Relaxed structures from a DFT study of these cases:
- tetrakis(ethylmethylamido)hafnium adsorbed on a full inhibitor layer of acetic acid (bound by AcOH → C2H3O2* + ½ H2; 6.7 per nm²) on bare Cu(111)
- the reaction Hf(NEtMe)4 → C12H31HfN4* + H* (by C-H scission; Hf(NEtMe)4 = tetrakis(ethylmethylamido)hafnium) at a full inhibitor layer of acetic acid (bound by AcOH → C2H3O2* + ½ H2; 6.7 per nm²) on bare Cu(111)
- tetrakis(ethylmethylamido)hafnium adsorbed on a full inhibitor layer of acetic acid (bound by AcOH → C2H3O2* + ½ H2; 6.7 per nm²), less one molecule per cell, on bare Cu(111)
- the reaction Hf(NEtMe)4 → Hf(NEtMe)3* + NEtMe* (Hf(NEtMe)4 = tetrakis(ethylmethylamido)hafnium) at a full inhibitor layer of acetic acid (bound by AcOH → C2H3O2* + ½ H2; 6.7 per nm²), less one molecule per cell, on bare Cu(111)
- the reaction Hf(NEtMe)4 → C12H31HfN4* + H* (by C-H scission; Hf(NEtMe)4 = tetrakis(ethylmethylamido)hafnium) at a full inhibitor layer of acetic acid (bound by AcOH → C2H3O2* + ½ H2; 6.7 per nm²), less one molecule per cell, on bare Cu(111)
- the reaction [C2H3O2]* + Hf(NEtMe)4 → NEtMe* + [C2H3O2]Hf(NEtMe)3* (Hf(NEtMe)4 = tetrakis(ethylmethylamido)hafnium) at a full inhibitor layer of acetic acid (bound by AcOH → C2H3O2* + ½ H2; 6.7 per nm²), less one molecule per cell, on bare Cu(111)

They can include metastable forms and reference structures, such as a clean host or a free molecule. Learned potentials proposed many of the starting structures, and made any amorphous part.

A slab (C32Cu108H62HfN4O20), relaxed in r2SCAN+rVV10 with the first 54 atoms held:
227
Lattice="13.0813 0 0 -6.5407 11.3288 0 0 0 32.5" pbc="T T F"
Cu 2.907 0 6
Cu 7.267 0 6
Cu 11.628 0 6
Cu 0.727 1.259 6
Cu 5.087 1.259 6
Cu 9.448 1.259 6
Cu -1.454 2.518 6
Cu 2.907 2.518 6
Cu 7.267 2.518 6
Cu 0.727 3.776 6
Cu 5.087 3.776 6
Cu 9.448 3.776 6
Cu -1.454 5.035 6
Cu 2.907 5.035 6
Cu 7.267 5.035 6
Cu -3.634 6.294 6
Cu 0.727 6.294 6
Cu 5.087 6.294 6
Cu -1.454 7.553 6
Cu 2.907 7.553 6
Cu 7.267 7.553 6
Cu -3.634 8.811 6
Cu 0.727 8.811 6
Cu 5.087 8.811 6
Cu -5.814 10.07 6
Cu -1.453 10.07 6
Cu 2.907 10.07 6
Cu 1.454 0 8.056
Cu 5.814 0 8.056
Cu 10.174 0 8.056
Cu -0.727 1.259 8.056
Cu 3.634 1.259 8.056
Cu 7.994 1.259 8.056
Cu 1.454 2.518 8.056
Cu 5.814 2.518 8.056
Cu 10.174 2.518 8.056
Cu -0.727 3.776 8.056
Cu 3.634 3.776 8.056
Cu 7.994 3.776 8.056
Cu -2.907 5.035 8.056
Cu 1.454 5.035 8.056
Cu 5.814 5.035 8.056
Cu -0.727 6.294 8.056
Cu 3.634 6.294 8.056
Cu 7.994 6.294 8.056
Cu -2.907 7.553 8.056
Cu 1.454 7.553 8.056
Cu 5.814 7.553 8.056
Cu -5.087 8.811 8.056
Cu -0.727 8.811 8.056
Cu 3.634 8.811 8.056
Cu -2.907 10.07 8.056
Cu 1.454 10.07 8.056
Cu 5.814 10.07 8.056
Cu 8.698 0.01 10.099
Cu 2.174 1.234 10.135
Cu 6.524 1.233 10.076
Cu 10.898 1.272 10.111
Cu 4.349 2.515 10.093
Cu 8.741 2.54 10.074
Cu 2.138 3.756 10.091
Cu 6.548 3.761 10.069
Cu -0.032 5.001 10.128
Cu 4.33 5.017 10.09
Cu 8.727 5.028 10.132
Cu -2.178 6.259 10.119
Cu 2.148 6.274 10.146
Cu 6.499 6.274 10.111
Cu -0.008 7.513 10.094
Cu 4.331 7.54 10.116
Cu 8.704 7.516 10.087
Cu -2.164 8.774 10.108
Cu 2.189 8.81 10.079
Cu 6.537 8.783 10.125
Cu 0.007 10.04 10.09
Cu -4.388 10.057 10.11
Cu 4.364 10.077 10.1
Cu -6.528 11.308 10.145
Cu -2.196 11.311 10.108
Cu -0.006 2.488 10.174
Cu -2.175 3.778 10.183
Cu 7.276 2.463 12.025
Cu -3.613 8.779 12.042
Cu 11.64 0.05 12.097
Cu 5.061 1.293 12.1
Cu 9.439 1.302 12.083
Cu 2.915 2.519 12.087
Cu 5.137 3.776 12.072
Cu 2.857 5.012 12.121
Cu 7.267 5.005 12.115
Cu -3.583 6.284 12.123
Cu 4.97 6.295 12.144
Cu 7.259 7.474 12.126
Cu 0.728 8.754 12.078
Cu 5.029 8.793 12.084
Cu -1.446 10.013 12.118
Cu 2.887 10.12 12.075
Cu 0.65 11.269 12.133
Cu 0.795 1.228 12.244
Cu -1.447 2.566 12.205
Cu 0.68 3.777 12.171
Cu 9.46 3.82 12.197
Cu 0.663 6.217 12.156
Cu -1.447 7.538 12.156
Cu 2.818 7.54 12.168
Cu 7.26 9.982 12.202
Cu -3.601 11.261 12.157
O 8.281 1.726 13.762
O 3.047 3.774 13.831
O 6.141 4.223 13.824
O -0.639 6.534 13.786
O 11.468 0.291 14.005
O 1.717 8.241 13.951
O 4.976 8.773 14.005
O 2.58 10.302 14.012
O -0.327 10.837 13.985
O 5.165 1.479 14.089
O 4.824 6.003 14.137
O -3.468 6.559 14.078
O 7.414 6.963 14.056
O -3.611 11.043 14.13
O 1.187 1.121 14.235
O 9.076 3.762 14.219
O 6.998 9.725 14.172
O 11.622 2.508 14.265
O 0.872 3.94 14.259
C 5.618 0.441 14.621
C 8.521 2.7 14.564
C 2.062 3.712 14.627
C 5.602 5.127 14.56
C 8.546 6.949 14.619
C 2.083 9.301 14.567
C 11.415 1.323 14.7
C 5.943 9.238 14.658
C 2.022 0.33 14.753
H -2.154 8.419 14.777
C -0.651 6.918 14.997
H -0.535 9.014 15.012
C -1.236 8.245 15.336
Cu -0.56 3.73 15.715
H 2.177 6.295 15.721
H -4.635 8.617 15.832
H 6.953 2.566 15.937
O -0.168 6.206 15.934
C 8.039 2.477 15.967
C 2.331 3.325 16.045
C 5.978 5.089 16.014
C 8.608 7.55 15.99
C 5.417 0.262 16.102
C 11.048 1.107 16.136
H 3.36 2.981 16.15
H 7.057 4.96 16.088
C 1.885 9.387 16.051
C 1.969 0.12 16.248
H 10.242 0.373 16.167
H 10.087 4.685 16.198
C 5.781 9.178 16.15
H -1.819 10.764 16.249
H 8.279 1.463 16.279
H 1.63 2.541 16.315
H 1.388 10.33 16.271
H 3.409 7.353 16.362
H 5.667 8.13 16.428
H -1.394 8.33 16.411
H 4.859 9.69 16.414
H 5.004 1.166 16.544
H 5.505 4.229 16.495
H 5.667 5.997 16.522
H -3.514 7.397 16.459
H 1.323 8.551 16.455
H 2.86 9.413 16.536
H -4.385 10.403 16.479
H 6.348 0.002 16.601
H 10.761 2.034 16.62
H 3.582 5.624 16.559
C 2.851 6.436 16.566
H 7.804 7.185 16.626
H 1.008 0.429 16.653
H 2.755 0.699 16.733
H 11.905 0.678 16.656
H 8.446 3.202 16.666
H 2.155 4.17 16.712
H 6.612 9.617 16.693
H -2.408 6.035 17.147
C -2.909 5.068 17.22
H 9.171 5.253 17.618
N -0.749 3.948 17.651
N 2.127 6.478 17.828
H -3.025 9.033 17.805
C -2.136 4.129 18.115
Hf 0.155 5.962 18.146
H 4.387 8.249 18.087
H -0.663 1.888 18.185
H 10.435 3.156 18.179
H 0.882 2.742 18.292
C -0.192 2.841 18.444
H -0.425 9.651 18.43
N -0.909 7.604 18.797
H 0.935 8.611 18.841
C 3.033 6.759 18.943
C 3.716 8.126 18.933
H 2.991 8.941 18.913
C -3.019 8.967 18.893
H 3.824 5.988 18.978
H -2.819 6.839 19.144
C -0.116 8.799 19.054
H -2.131 4.503 19.158
H -4.054 8.913 19.237
H -2.588 9.891 19.283
C -2.24 7.739 19.367
H -0.36 3.012 19.512
H 2.269 4.182 19.535
H 4.312 8.234 19.842
H 2.468 6.674 19.87
N 0.543 5.261 20.065
H -0.198 9.117 20.105
C 1.657 4.401 20.414
H -2.167 7.795 20.468
H 1.322 3.441 20.834
H -1.279 5.862 20.894
H 2.326 4.856 21.158
C -0.299 5.51 21.225
H 0.411 7.493 21.701
H -0.482 4.562 21.76
C 0.273 6.534 22.203
H 1.239 6.218 22.6
H -0.401 6.681 23.05

A slab (C30Cu108H59HfN4O18), relaxed in r2SCAN+rVV10 with the first 54 atoms held:
220
Lattice="13.0813 0 0 -6.5407 11.3288 0 0 0 30" pbc="T T F"
Cu 2.907 0 6
Cu 7.267 0 6
Cu 11.628 0 6
Cu 0.727 1.259 6
Cu 5.087 1.259 6
Cu 9.448 1.259 6
Cu -1.454 2.518 6
Cu 2.907 2.518 6
Cu 7.267 2.518 6
Cu 0.727 3.776 6
Cu 5.087 3.776 6
Cu 9.448 3.776 6
Cu -1.454 5.035 6
Cu 2.907 5.035 6
Cu 7.267 5.035 6
Cu -3.634 6.294 6
Cu 0.727 6.294 6
Cu 5.087 6.294 6
Cu -1.454 7.553 6
Cu 2.907 7.553 6
Cu 7.267 7.553 6
Cu -3.634 8.811 6
Cu 0.727 8.811 6
Cu 5.087 8.811 6
Cu -5.814 10.07 6
Cu -1.453 10.07 6
Cu 2.907 10.07 6
Cu 1.454 0 8.056
Cu 5.814 0 8.056
Cu 10.174 0 8.056
Cu -0.727 1.259 8.056
Cu 3.634 1.259 8.056
Cu 7.994 1.259 8.056
Cu 1.454 2.518 8.056
Cu 5.814 2.518 8.056
Cu 10.174 2.518 8.056
Cu -0.727 3.776 8.056
Cu 3.634 3.776 8.056
Cu 7.994 3.776 8.056
Cu -2.907 5.035 8.056
Cu 1.454 5.035 8.056
Cu 5.814 5.035 8.056
Cu -0.727 6.294 8.056
Cu 3.634 6.294 8.056
Cu 7.994 6.294 8.056
Cu -2.907 7.553 8.056
Cu 1.454 7.553 8.056
Cu 5.814 7.553 8.056
Cu -5.087 8.811 8.056
Cu -0.727 8.811 8.056
Cu 3.634 8.811 8.056
Cu -2.907 10.07 8.056
Cu 1.454 10.07 8.056
Cu 5.814 10.07 8.056
Cu 6.507 1.242 10.06
Cu 10.901 1.223 10.13
Cu 0.012 2.504 10.137
Cu 8.744 2.501 10.084
Cu 2.157 3.747 10.099
Cu 6.53 3.76 10.057
Cu 10.888 3.778 10.127
Cu -0.022 5.016 10.131
Cu 4.364 5.019 10.087
Cu 8.707 5.006 10.116
Cu -2.195 6.282 10.11
Cu 2.151 6.293 10.11
Cu 6.532 6.281 10.106
Cu 4.345 7.515 10.105
Cu -4.355 7.558 10.09
Cu 0.001 7.552 10.077
Cu -2.189 8.818 10.131
Cu 2.193 8.788 10.075
Cu 6.562 8.8 10.093
Cu -0.02 10.057 10.075
Cu 4.357 10.068 10.088
Cu -2.205 11.323 10.142
Cu 2.183 11.324 10.087
Cu 2.171 1.26 10.162
Cu 4.337 2.499 10.156
Cu -4.372 10.067 10.165
Cu -6.537 11.321 10.158
Cu 7.26 0.023 12.039
Cu 7.268 2.473 12.004
Cu 2.907 5.04 12.029
Cu 5.079 8.772 12.023
Cu 11.612 2.493 12.091
Cu 5.097 3.772 12.116
Cu 7.242 4.956 12.102
Cu 0.726 6.299 12.132
Cu 9.418 6.265 12.092
Cu -1.424 7.547 12.083
Cu 7.259 7.514 12.108
Cu 0.75 8.833 12.058
Cu 2.918 10.042 12.08
Cu 2.893 0.011 12.178
Cu 9.438 1.233 12.165
Cu 0.689 1.261 12.22
Cu 5.116 1.265 12.185
Cu 2.913 2.562 12.225
Cu 9.425 3.726 12.197
Cu 0.693 3.786 12.183
Cu -1.524 5 12.192
Cu 5.066 6.302 12.18
Cu 2.918 7.51 12.191
Cu -3.583 8.797 12.181
Cu 7.244 10.006 12.199
Cu -1.415 10.068 12.163
Cu 5.057 11.293 12.208
O 1.742 9.656 13.742
O 6.2 4.2 13.836
O 8.213 6.725 13.81
O -0.243 7.087 13.818
O 2.777 0.085 14.118
O 5.528 1.108 14.114
O 9.039 1.304 14.094
O 3.029 3.234 14.138
O 9.13 3.551 14.149
O 1.018 4.233 14.091
O 6.817 9.562 14.119
O -1.13 10.191 14.1
O 4.858 10.661 14.103
O 0.805 1.153 14.186
O -1.671 5.401 14.169
O 5.179 6.159 14.193
O 2.774 7.731 14.217
O -3.502 8.461 14.165
C 5.734 5.117 14.603
C -0.952 6.334 14.582
C -4.23 7.537 14.577
C 2.189 8.777 14.567
C 1.785 0.569 14.724
C 8.936 2.422 14.677
C 2.103 3.921 14.658
C 5.744 9.958 14.664
C -1.083 11.307 14.681
H 11.389 1.923 15.895
H 2.707 5.5 15.904
C 2.322 4.483 16.037
C -0.906 6.668 16.04
C 8.701 7.293 16.046
H 5.015 8.513 16.007
C 1.955 9.078 16.014
H 7.398 2.327 16.104
C 8.49 2.388 16.113
C 5.89 4.884 16.076
C 5.483 9.501 16.074
C 1.799 0.444 16.224
H -1.526 3.661 16.172
H -1.282 7.687 16.166
H 0.877 9.059 16.187
H 2.304 10.09 16.223
C -1.069 11.299 16.188
H -0.127 2.6 16.273
H 5.486 3.901 16.321
H 6.956 4.866 16.31
H 9.059 6.284 16.259
H 7.641 7.329 16.301
H 0.13 6.653 16.379
C -1.189 2.678 16.508
H -4.295 10.819 16.506
H -0.031 11.308 16.529
H 0.798 0.546 16.638
H 4.981 0.864 16.57
H 2.426 1.243 16.63
H 8.881 1.504 16.615
H 8.793 3.293 16.634
H 3.054 3.901 16.593
H 1.378 4.541 16.578
H -1.493 5.97 16.63
H -3.823 8.024 16.628
H 6.416 9.403 16.626
H 4.803 10.182 16.582
H -1.556 10.401 16.565
H 5.391 5.66 16.654
H 2.449 8.356 16.66
C 11.624 2.459 17.996
H 1.327 2.725 18.101
H 10.021 5.1 18.071
H 11.733 1.386 18.233
H 10.58 2.707 18.218
H 1.534 6.631 18.165
H -0.176 8.309 18.354
H 8.564 4.361 18.725
H 8.765 6.126 18.777
H -2.561 7.685 18.777
N -0.596 3.224 18.889
C 9.292 5.166 18.893
C 0.725 2.642 19.015
C 1.262 6.326 19.187
H 0.663 1.57 19.267
H 1.542 5.272 19.286
C -0.491 7.93 19.342
H -2.169 9.277 19.443
N -0.15 6.529 19.46
C -1.969 8.208 19.532
H 1.287 3.125 19.823
H 1.897 6.9 19.88
Hf -1.109 4.822 20.063
H 0.09 8.515 20.077
N 9.963 5.071 20.172
H -2.312 7.875 20.514
H 7.252 4.364 20.62
H -1.062 1.956 21.17
H 8.663 6.324 21.239
C 9.093 5.309 21.308
H 8.337 3.285 21.503
C 7.952 4.305 21.455
H 10.637 2.743 21.941
N -0.375 4.547 21.953
H 0.58 6.417 22.049
C 11.627 2.317 22.124
H 9.71 5.292 22.211
H 7.39 4.505 22.369
C 0.463 5.51 22.644
H 11.503 1.459 22.787
C -0.53 3.345 22.754
H 0.455 2.884 22.941
H 1.466 5.105 22.85
H 0.028 5.795 23.614
H -0.922 3.621 23.746

A slab (C30Cu108H59HfN4O18), relaxed in r2SCAN+rVV10 with the first 54 atoms held:
220
Lattice="13.0813 0 0 -6.5407 11.3288 0 0 0 30" pbc="T T F"
Cu 2.907 0 6
Cu 7.267 0 6
Cu 11.628 0 6
Cu 0.727 1.259 6
Cu 5.087 1.259 6
Cu 9.448 1.259 6
Cu -1.454 2.518 6
Cu 2.907 2.518 6
Cu 7.267 2.518 6
Cu 0.727 3.776 6
Cu 5.087 3.776 6
Cu 9.448 3.776 6
Cu -1.454 5.035 6
Cu 2.907 5.035 6
Cu 7.267 5.035 6
Cu -3.634 6.294 6
Cu 0.727 6.294 6
Cu 5.087 6.294 6
Cu -1.454 7.553 6
Cu 2.907 7.553 6
Cu 7.267 7.553 6
Cu -3.634 8.811 6
Cu 0.727 8.811 6
Cu 5.087 8.811 6
Cu -5.814 10.07 6
Cu -1.453 10.07 6
Cu 2.907 10.07 6
Cu 1.454 0 8.056
Cu 5.814 0 8.056
Cu 10.174 0 8.056
Cu -0.727 1.259 8.056
Cu 3.634 1.259 8.056
Cu 7.994 1.259 8.056
Cu 1.454 2.518 8.056
Cu 5.814 2.518 8.056
Cu 10.174 2.518 8.056
Cu -0.727 3.776 8.056
Cu 3.634 3.776 8.056
Cu 7.994 3.776 8.056
Cu -2.907 5.035 8.056
Cu 1.454 5.035 8.056
Cu 5.814 5.035 8.056
Cu -0.727 6.294 8.056
Cu 3.634 6.294 8.056
Cu 7.994 6.294 8.056
Cu -2.907 7.553 8.056
Cu 1.454 7.553 8.056
Cu 5.814 7.553 8.056
Cu -5.087 8.811 8.056
Cu -0.727 8.811 8.056
Cu 3.634 8.811 8.056
Cu -2.907 10.07 8.056
Cu 1.454 10.07 8.056
Cu 5.814 10.07 8.056
Cu 6.506 1.239 10.06
Cu 10.899 1.219 10.131
Cu 0.011 2.499 10.137
Cu 8.742 2.496 10.083
Cu 2.155 3.742 10.099
Cu 6.528 3.756 10.056
Cu 10.885 3.773 10.128
Cu -0.025 5.012 10.133
Cu 4.363 5.015 10.087
Cu 8.705 5.002 10.116
Cu -2.197 6.278 10.111
Cu 2.15 6.289 10.109
Cu 6.53 6.277 10.107
Cu -0.001 7.549 10.078
Cu 4.344 7.512 10.106
Cu -4.357 7.554 10.09
Cu -2.189 8.811 10.131
Cu 2.192 8.784 10.075
Cu 6.561 8.796 10.094
Cu -0.02 10.053 10.075
Cu 4.354 10.064 10.087
Cu -2.206 11.318 10.141
Cu 2.18 11.32 10.088
Cu 2.17 1.255 10.161
Cu 4.336 2.496 10.157
Cu -4.372 10.063 10.166
Cu 6.542 11.315 10.159
Cu 7.259 0.021 12.04
Cu 7.268 2.472 12.001
Cu 2.904 5.037 12.027
Cu 5.077 8.77 12.023
Cu 11.613 2.488 12.091
Cu 5.095 3.77 12.117
Cu 7.241 4.953 12.102
Cu 0.725 6.296 12.131
Cu 9.412 6.26 12.092
Cu -1.426 7.539 12.086
Cu 7.257 7.511 12.11
Cu 0.75 8.829 12.056
Cu 2.917 10.038 12.082
Cu 2.896 0.008 12.177
Cu 9.439 1.229 12.164
Cu 0.69 1.257 12.218
Cu 5.116 1.262 12.182
Cu 2.914 2.558 12.224
Cu 9.424 3.722 12.197
Cu 0.692 3.783 12.186
Cu -1.528 4.995 12.193
Cu 5.063 6.299 12.182
Cu 2.917 7.506 12.194
Cu -3.584 8.792 12.178
Cu 7.247 10.003 12.199
Cu -1.416 10.061 12.159
Cu 5.06 11.289 12.208
O 1.735 9.648 13.74
O 6.195 4.199 13.836
O 8.207 6.725 13.814
O -0.265 7.086 13.813
O 2.782 0.084 14.117
O 5.543 1.097 14.109
O 9.038 1.296 14.091
O 3.034 3.226 14.138
O 9.126 3.543 14.147
O 1.029 4.237 14.094
O 6.828 9.557 14.119
O -1.134 10.181 14.097
O 4.867 10.65 14.101
O 0.807 1.146 14.184
O -1.668 5.38 14.175
O 5.174 6.156 14.196
O 2.76 7.722 14.224
O -3.5 8.456 14.161
C 5.736 5.118 14.604
C -0.944 6.312 14.584
C -4.227 7.533 14.576
C 2.177 8.77 14.569
C 1.789 0.564 14.723
C 8.934 2.414 14.675
C 2.114 3.921 14.659
C 5.751 9.944 14.661
C -1.077 11.297 14.677
H 11.397 1.868 15.886
H 2.733 5.501 15.897
C 2.342 4.486 16.035
C -0.857 6.618 16.046
C 8.723 7.285 16.047
H 5.003 8.486 15.977
C 1.94 9.078 16.015
H 7.401 2.324 16.108
C 8.493 2.378 16.112
C 5.911 4.891 16.076
C 5.48 9.468 16.063
C 1.799 0.435 16.223
H -1.561 3.611 16.152
H -1.301 7.604 16.211
H 0.861 9.081 16.182
H 2.307 10.086 16.22
C -1.065 11.295 16.183
H -0.135 2.586 16.257
H 5.506 3.911 16.331
H 6.98 4.87 16.294
H 9.127 6.292 16.257
H 0.192 6.678 16.337
H 7.666 7.275 16.314
H 6.512 0.019 16.525
C -1.198 2.638 16.493
H -4.274 10.821 16.504
H 0.794 0.512 16.632
H 4.95 0.842 16.559
H 2.404 1.248 16.633
H 8.883 1.492 16.611
H 8.803 3.281 16.633
H 3.073 3.901 16.589
H 1.401 4.552 16.58
H -1.363 5.868 16.648
H -3.827 8.039 16.624
H 6.409 9.352 16.617
H 4.803 10.146 16.579
H -1.518 10.381 16.566
H 5.423 5.671 16.657
H 2.42 8.351 16.666
C 11.623 2.422 17.983
H 1.322 2.751 18.067
H 10.028 5.1 18.078
H 11.751 1.352 18.224
H 10.575 2.653 18.209
H 1.515 6.631 18.208
H -0.2 8.287 18.366
H 8.585 4.299 18.69
H -2.585 7.631 18.686
H 8.733 6.066 18.795
N -0.607 3.204 18.871
C 9.286 5.119 18.892
C 0.728 2.649 18.984
H 0.69 1.574 19.228
C 1.231 6.33 19.228
H 1.529 5.283 19.344
C -0.547 7.907 19.342
H -2.251 9.226 19.374
N -0.188 6.511 19.476
C -2.037 8.16 19.469
H 1.284 3.136 19.792
H 1.845 6.921 19.927
Hf -1.126 4.786 20.064
H -0.007 8.504 20.097
N 9.943 5.005 20.177
H -2.419 7.816 20.433
H 7.255 4.181 20.553
H -1.098 1.933 21.102
C 9.048 5.168 21.306
H 8.58 6.166 21.268
H 8.371 3.109 21.404
C 7.946 4.115 21.395
N -0.381 4.484 21.945
H 10.647 2.651 22.01
C 11.655 2.236 22.099
H 0.508 6.384 22.081
H 9.652 5.14 22.218
H 7.365 4.252 22.309
C 0.439 5.455 22.647
H 11.596 1.344 22.724
C -0.478 3.253 22.712
H 0.521 2.798 22.83
H 1.462 5.081 22.814
H 0.02 5.69 23.637
H -0.818 3.491 23.733

A slab (C18Cu108H27O18), relaxed in r2SCAN+rVV10 with the first 54 atoms held:
171
Lattice="13.0813 0 0 -6.5407 11.3288 0 0 0 25" pbc="T T F"
Cu 2.907 0 6
Cu 7.267 0 6
Cu 11.628 0 6
Cu 0.727 1.259 6
Cu 5.087 1.259 6
Cu 9.448 1.259 6
Cu -1.454 2.518 6
Cu 2.907 2.518 6
Cu 7.267 2.518 6
Cu 0.727 3.776 6
Cu 5.087 3.776 6
Cu 9.448 3.776 6
Cu -1.454 5.035 6
Cu 2.907 5.035 6
Cu 7.267 5.035 6
Cu -3.634 6.294 6
Cu 0.727 6.294 6
Cu 5.087 6.294 6
Cu -1.454 7.553 6
Cu 2.907 7.553 6
Cu 7.267 7.553 6
Cu -3.634 8.811 6
Cu 0.727 8.811 6
Cu 5.087 8.811 6
Cu -5.814 10.07 6
Cu -1.453 10.07 6
Cu 2.907 10.07 6
Cu 1.454 0 8.056
Cu 5.814 0 8.056
Cu 10.174 0 8.056
Cu -0.727 1.259 8.056
Cu 3.634 1.259 8.056
Cu 7.994 1.259 8.056
Cu 1.454 2.518 8.056
Cu 5.814 2.518 8.056
Cu 10.174 2.518 8.056
Cu -0.727 3.776 8.056
Cu 3.634 3.776 8.056
Cu 7.994 3.776 8.056
Cu -2.907 5.035 8.056
Cu 1.454 5.035 8.056
Cu 5.814 5.035 8.056
Cu -0.727 6.294 8.056
Cu 3.634 6.294 8.056
Cu 7.994 6.294 8.056
Cu -2.907 7.553 8.056
Cu 1.454 7.553 8.056
Cu 5.814 7.553 8.056
Cu -5.087 8.811 8.056
Cu -0.727 8.811 8.056
Cu 3.634 8.811 8.056
Cu -2.907 10.07 8.056
Cu 1.454 10.07 8.056
Cu 5.814 10.07 8.056
Cu 2.19 1.234 10.112
Cu 6.523 1.248 10.062
Cu 10.881 1.237 10.078
Cu 0.004 2.52 10.09
Cu 8.726 2.487 10.087
Cu 6.504 3.763 10.066
Cu 10.878 3.774 10.122
Cu -0.019 5.012 10.136
Cu 4.331 5.018 10.149
Cu 8.705 5.01 10.08
Cu -2.198 6.273 10.101
Cu 2.168 6.268 10.146
Cu 6.51 6.29 10.085
Cu 0.007 7.531 10.064
Cu 8.712 7.554 10.082
Cu -2.191 8.801 10.124
Cu 2.196 8.788 10.089
Cu 6.526 8.805 10.139
Cu 4.342 10.029 10.126
Cu -0.005 10.062 10.077
Cu -2.184 11.3 10.117
Cu 2.185 11.316 10.132
Cu 6.547 11.299 10.074
Cu 4.338 2.501 10.158
Cu 2.167 3.744 10.157
Cu 4.355 7.53 10.175
Cu -4.373 10.048 10.157
Cu 7.27 2.521 12.028
Cu 7.224 4.997 12.036
Cu 0.743 8.82 12.028
Cu 7.28 0.037 12.081
Cu 11.627 0.006 12.051
Cu 0.696 1.247 12.062
Cu 5.117 1.223 12.136
Cu 11.619 2.478 12.07
Cu 9.393 3.744 12.144
Cu 0.678 6.279 12.141
Cu 9.414 6.267 12.075
Cu -1.435 7.522 12.067
Cu 7.256 7.547 12.093
Cu -3.596 11.287 12.146
Cu 9.485 1.25 12.202
Cu 2.892 2.451 12.224
Cu 0.65 3.736 12.201
Cu 5.094 3.726 12.17
Cu -1.553 4.978 12.192
Cu 2.861 4.997 12.178
Cu 5.09 6.272 12.191
Cu 2.878 7.536 12.175
Cu -3.593 8.775 12.187
Cu 5.093 8.821 12.22
Cu -1.401 10 12.157
Cu -5.816 10.091 12.196
Cu 2.888 10.073 12.178
O 6.32 0.719 13.84
O 8.22 6.665 13.752
O -0.292 7.003 13.838
O 8.826 3.601 14.042
O 5.446 3.819 14.096
O 2.673 4.954 14.111
O 5.354 6.066 14.118
O 2.618 7.708 14.098
O -0.889 9.931 14.123
O 2.374 9.94 14.093
O 7.01 10.353 14.147
O -3.387 11.301 14.083
O 9.533 1.474 14.183
O 2.821 2.18 14.192
O 0.647 3.991 14.154
O -1.854 5.432 14.157
O -3.572 8.435 14.195
O 5.198 9.033 14.187
C -1.11 6.346 14.577
C -4.323 7.51 14.561
C -0.498 11.027 14.573
C 2.929 1.038 14.712
C 9.122 2.552 14.688
C 1.669 4.488 14.707
C 5.406 4.94 14.68
C 2.471 8.817 14.67
C 6.04 9.793 14.733
C -1.174 6.772 16.013
C 8.408 7.335 16.007
H -1.543 7.801 16.03
C -0.3 11.209 16.047
H 7.322 7.403 16.102
C 2.752 0.937 16.205
C 8.944 2.618 16.181
C 1.7 4.543 16.21
C 5.475 4.923 16.184
C 2.362 8.797 16.171
C 5.854 10.097 16.197
H 0.775 11.276 16.228
H 8.696 6.33 16.32
H 5.222 10.988 16.267
H 5.796 0.825 16.359
H 1.719 1.201 16.443
H 7.874 2.692 16.391
H -0.17 6.771 16.436
H 1.312 8.646 16.432
H 6.527 4.938 16.477
H 1.996 5.544 16.528
H -3.581 11.255 16.548
H 9.422 3.521 16.563
H 2.466 3.848 16.557
H 5.025 4.01 16.571
H 0.738 4.267 16.637
H 4.984 5.803 16.595
H -1.828 6.122 16.59
H 2.943 7.969 16.573
H -4.187 8.086 16.625
H 2.692 9.744 16.595
H -0.721 10.378 16.606
H 3.4 1.653 16.712
H 9.352 1.735 16.666
H 5.345 9.277 16.7
H 6.809 10.315 16.67
